Relaxed point defects in Tl12Ru12O41 (P3m1)

Each is one defect in a periodic cell, named by the atoms that it adds and removes. Nearby atoms may have rearranged, and its site needn't be the most stable one. Unless it was free, the lattice is the bulk crystal's, which may come from another functional.

One O vacancy (O163Ru48Tl48, net moment 0.1 μB), relaxed in r2SCAN:
259
Lattice="14.4771 -0.004 -0.004 7.2351 12.5482 0.0106 14.4654 25.1141 17.7063" pbc="T T T"
O 5.037 2.91 0.347
O 12.268 2.903 0.341
O 2.25 2.891 0.382
O 9.487 2.891 0.376
O 7.228 6.767 0.369
O 14.477 6.773 0.368
O 5.871 9.168 0.392
O 8.645 9.179 0.352
O 13.109 9.174 0.38
O 15.883 9.181 0.353
O 10.861 13.04 0.38
O 18.093 13.046 0.379
O 13.056 5.003 1.845
O 5.817 5.006 1.859
O 8.602 4.98 1.877
O 15.839 4.978 1.883
O 10.847 8.869 1.9
O 18.083 8.868 1.918
O 9.435 11.28 1.859
O 12.225 11.255 1.891
O 16.672 11.279 1.868
O 19.458 11.253 1.9
O 14.464 15.14 1.913
O 21.701 15.139 1.904
Tl 3.619 6.273 2.096
Tl 10.858 6.272 2.08
Tl 7.241 12.547 2.102
Tl 14.473 12.55 2.103
Ru 7.236 6.28 2.227
Ru 14.472 6.278 2.225
Ru 9.039 9.408 2.234
Ru 12.66 9.411 2.232
Ru 16.275 9.407 2.242
Ru 19.899 9.409 2.239
Ru 10.856 12.554 2.237
Ru 18.09 12.554 2.24
Ru 12.657 15.683 2.245
Ru 16.278 15.687 2.235
Ru 19.895 15.681 2.237
Ru 23.516 15.685 2.236
O 5.789 7.537 2.709
O 8.643 7.549 2.693
O 13.026 7.536 2.696
O 15.879 7.547 2.705
O 7.232 10.01 2.698
O 14.469 10.007 2.694
O 9.408 13.814 2.705
O 12.261 13.825 2.705
O 16.644 13.812 2.711
O 19.501 13.822 2.709
O 10.849 16.28 2.693
O 18.088 16.281 2.689
O 9.39 9.605 4.168
O 12.325 9.601 4.176
O 16.616 9.609 4.182
O 19.571 9.603 4.187
O 10.85 12.136 4.17
O 18.086 12.151 4.175
O 13.014 15.892 4.185
O 15.953 15.889 4.181
O 20.237 15.894 4.172
O 23.171 15.887 4.183
O 14.477 18.423 4.171
O 21.693 18.42 4.169
O 7.287 12.556 4.498
O 14.481 12.555 4.492
O 10.878 18.786 4.502
O 18.117 18.814 4.484
Tl 5.432 7.319 5.133
Tl 9.057 7.321 5.144
Tl 12.668 7.324 5.119
Tl 16.289 7.318 5.143
Tl 14.453 10.464 5.149
Tl 9.062 13.618 5.118
Tl 16.28 13.609 5.137
Tl 10.833 16.716 5.14
Tl 18.076 16.737 5.137
Ru 10.85 10.45 5.179
Tl 7.227 10.466 5.154
Ru 18.089 10.459 5.186
Tl 12.656 13.597 5.169
Tl 19.91 13.595 5.152
Ru 14.478 16.742 5.185
Ru 21.695 16.739 5.184
O 10.825 14.653 5.871
O 18.069 14.668 5.922
O 14.461 20.924 5.927
O 21.672 20.92 5.932
O 9.401 11.241 6.213
O 12.333 11.272 6.184
O 16.671 11.283 6.223
O 19.55 11.299 6.196
O 14.521 15.078 6.214
O 21.667 15.067 6.206
O 13.066 17.603 6.218
O 15.944 17.581 6.198
O 20.271 17.565 6.221
O 23.152 17.612 6.193
O 18.091 21.336 6.218
O 25.323 21.351 6.222
O 20.22 13.403 7.649
O 14.484 10.87 7.656
O 8.588 13.333 7.704
O 13.079 13.358 7.654
O 15.95 13.388 7.655
O 18.094 17.172 7.69
O 10.854 17.269 7.693
O 19.518 19.649 7.683
O 12.322 19.699 7.677
O 16.637 19.67 7.67
O 23.853 19.694 7.652
O 14.462 23.409 7.68
Ru 12.675 11.496 8.103
Ru 14.501 14.645 8.108
Tl 18.107 14.65 8.111
Ru 21.697 14.64 8.106
Ru 12.674 17.807 8.109
Ru 16.292 17.784 8.121
Ru 19.899 17.785 8.122
Ru 23.519 17.797 8.108
Tl 14.498 20.913 8.116
Ru 18.099 20.912 8.122
Tl 21.731 20.918 8.116
Ru 25.333 20.926 8.121
Ru 16.274 24.041 8.121
Ru 23.526 24.056 8.128
Ru 27.134 24.053 8.127
Tl 10.86 14.651 8.263
O 13.124 15.958 8.483
O 23.024 15.978 8.459
O 14.48 18.423 8.548
O 18.092 24.518 8.467
O 15.937 15.903 8.567
O 20.231 15.883 8.566
O 21.709 18.429 8.553
O 16.614 22.147 8.574
O 19.557 22.158 8.564
O 23.873 22.169 8.581
O 26.749 22.194 8.576
O 25.331 24.663 8.573
O 14.533 14.167 9.984
O 21.665 14.157 9.977
O 16.65 18.001 10.027
O 19.552 17.988 10.043
O 12.309 18.055 10.02
O 23.938 18.07 9.974
O 18.098 20.492 10.025
O 25.344 20.537 10.047
O 15.87 24.234 10.016
O 27.47 24.243 10.05
O 20.352 24.265 9.985
O 23.205 24.243 10.065
O 18.093 14.658 10.294
O 14.481 20.907 10.303
O 21.701 20.894 10.297
Tl 12.56 15.64 11.024
Tl 18.08 25.227 11.033
Tl 16.379 28.187 11.037
Tl 14.444 18.826 11.08
Ru 18.084 18.836 11.069
Tl 21.687 18.828 11.088
Ru 25.331 18.851 11.064
Tl 16.273 21.988 11.083
Tl 19.891 21.981 11.077
Tl 23.512 21.965 11.079
Tl 27.131 21.967 11.076
Ru 21.727 25.097 11.066
Tl 25.321 25.11 11.083
Ru 28.923 25.098 11.072
Tl 23.499 28.238 11.087
Tl 27.139 28.249 11.091
O 18.069 22.991 11.923
O 25.314 23.023 11.928
O 21.721 29.32 11.931
O 28.916 29.318 11.92
O 18.084 17.159 12.075
O 12.321 19.712 12.063
O 16.632 19.68 12.067
O 19.56 19.682 12.062
O 23.866 19.707 12.062
O 14.429 23.424 12.079
O 21.726 23.402 12.069
O 15.847 25.901 12.135
O 23.207 25.942 12.062
O 27.465 25.939 12.069
O 10.849 17.283 12.16
O 20.373 25.88 12.168
O 14.468 19.294 13.527
O 21.711 19.289 13.53
O 15.863 21.744 13.512
O 23.121 21.746 13.527
O 13.004 21.768 13.531
O 20.257 21.761 13.525
O 25.329 25.553 13.536
O 23.874 28.034 13.529
O 26.731 28.013 13.518
O 18.089 25.576 13.602
O 16.638 28.038 13.591
O 19.463 27.996 13.604
Ru 12.657 19.878 14.012
Ru 16.275 19.897 13.996
Ru 19.895 19.875 14.004
Ru 23.515 19.894 14.002
Ru 14.463 23.015 14.01
Tl 18.144 23.031 14.031
Ru 21.709 23.014 14.002
Ru 16.273 26.143 14.03
Ru 23.517 26.147 14.013
Ru 19.897 26.167 14.012
Ru 27.131 26.166 14.008
Ru 18.088 29.296 14.019
Tl 21.774 29.305 14.042
Ru 25.329 29.29 14.004
Tl 29.014 29.297 14.037
Tl 25.382 23.025 14.051
O 18.083 20.436 14.363
O 25.324 20.441 14.369
O 15.833 24.313 14.414
O 20.272 24.27 14.423
O 23.076 24.319 14.387
O 27.504 24.273 14.397
O 21.713 26.722 14.412
O 28.937 26.707 14.398
O 19.459 30.598 14.424
O 23.891 30.554 14.395
O 26.692 30.592 14.388
O 31.122 30.557 14.429
O 14.483 22.512 15.865
O 21.723 22.514 15.86
O 16.704 26.395 15.894
O 19.501 26.38 15.913
O 23.965 26.401 15.859
O 26.728 26.392 15.889
O 18.09 28.807 15.895
O 25.333 28.782 15.863
O 20.34 32.674 15.869
O 23.1 32.665 15.89
O 27.58 32.679 15.862
O 30.342 32.665 15.89
O 18.072 23.008 16.096
O 25.312 23.008 16.115
O 21.693 29.284 16.106
O 28.928 29.281 16.105
Tl 19.952 24.102 16.985
Tl 27.193 24.112 16.994
Tl 21.702 27.11 16.985
Tl 28.936 27.115 16.992
Ru 18.08 27.208 16.983
Ru 25.318 27.206 16.976
Tl 19.835 30.359 17.004
Tl 23.576 30.386 16.985
Tl 27.065 30.362 16.994
Tl 30.809 30.382 16.987
Tl 25.318 33.383 16.994
Tl 32.557 33.379 17.005
Ru 21.694 33.484 16.984
Ru 28.934 33.485 16.982
Tl 23.444 36.632 17.001
Tl 30.679 36.633 17.014
